Relaxed structures: Al0.5625Ga0.4375As0.9375Sb0.0625/GaAs0.875Sb0.125 on InP(001)

Each layer is strained to the substrate's lattice, and an alloy is one quasirandom cell.

A superlattice of the two layers (Al14As44Ga34Sb4), relaxed in r2SCAN:
96
Lattice="8.3226 0 0 0 8.3226 0 0 0 33.1515" pbc="T T T"
Ga 4.171 4.163 0.664
Al 8.311 4.174 0.678
Al 0.019 8.308 0.735
Ga 4.135 8.321 0.719
As 2.083 4.16 2.01
As 6.239 4.166 2.06
As 2.081 8.318 2.105
As 6.238 8.318 2.073
Al 2.086 2.11 3.409
Al 6.237 2.081 3.428
Ga 2.089 6.205 3.41
Al 6.233 6.241 3.435
As 0.015 2.107 4.775
As 4.146 2.105 4.781
As 0.015 6.217 4.782
As 4.145 6.22 4.793
Al 0.1 0 6.091
Ga 4.07 0 6.116
Al 0.005 4.162 6.186
Al 4.155 4.16 6.191
As 2.076 0.001 7.562
Sb 6.242 0.003 7.565
As 2.079 4.161 7.554
As 6.242 4.16 7.554
Ga 2.081 2.091 8.943
Ga 2.08 6.233 8.943
Al 6.244 2.191 9.027
Ga 6.242 6.149 9.01
As 4.145 2.107 10.344
As 4.147 6.218 10.345
As 0.017 2.104 10.356
As 0.013 6.22 10.353
Ga 4.165 0 11.683
Al 0.022 4.164 11.737
Ga 4.127 4.163 11.742
Al 8.314 8.321 11.682
As 2.076 0.004 13.027
As 6.242 0.001 13.069
As 2.073 4.164 13.126
As 6.24 4.16 13.085
Al 2.081 2.048 14.429
Al 6.239 2.077 14.445
Al 6.237 6.245 14.44
Ga 2.083 6.283 14.428
As 0.014 2.056 15.792
As 4.145 2.055 15.792
As 0.012 6.265 15.795
As 4.146 6.264 15.793
Ga 0.092 4.162 17.124
Ga 4.065 4.162 17.119
Ga 0.004 8.321 17.211
Ga 4.155 8.319 17.205
As 2.083 4.164 18.578
Sb 6.237 4.168 18.572
As 2.084 8.319 18.585
As 6.237 8.319 18.587
Ga 6.233 1.996 20.021
Ga 2.089 2.075 19.955
Ga 2.081 6.246 19.969
Ga 6.241 6.33 20.037
As 0.012 2.063 21.327
As 4.149 2.065 21.373
As 0.013 6.257 21.371
As 4.149 6.257 21.377
Ga 0.016 0.023 22.72
Ga 0.001 4.136 22.697
Ga 4.162 4.16 22.735
Ga 4.146 0 22.754
As 2.063 0.017 24.092
As 6.262 0.013 24.094
As 2.062 4.145 24.089
As 6.263 4.146 24.091
Ga 6.338 6.239 25.437
Ga 1.996 6.256 25.41
Ga 2.074 2.066 25.485
Ga 6.249 2.08 25.501
As 0.016 2.07 26.872
As 4.144 2.062 26.872
Sb 4.15 6.248 26.881
As 0.023 6.254 26.873
Ga 0.086 4.156 28.219
Ga 0.01 0.009 28.284
Ga 4.063 4.057 28.3
Ga 4.157 0.09 28.362
As 2.066 0.019 29.705
As 6.261 0.026 29.7
As 2.057 4.139 29.713
Sb 6.255 4.144 29.711
Ga 2.053 2.07 31.109
Ga 2.079 6.25 31.072
Ga 6.244 6.343 31.133
Ga 6.274 1.987 31.18
As 0.018 2.056 32.54
As 4.15 2.056 32.477
As 0.012 6.265 32.484
As 4.151 6.267 32.47
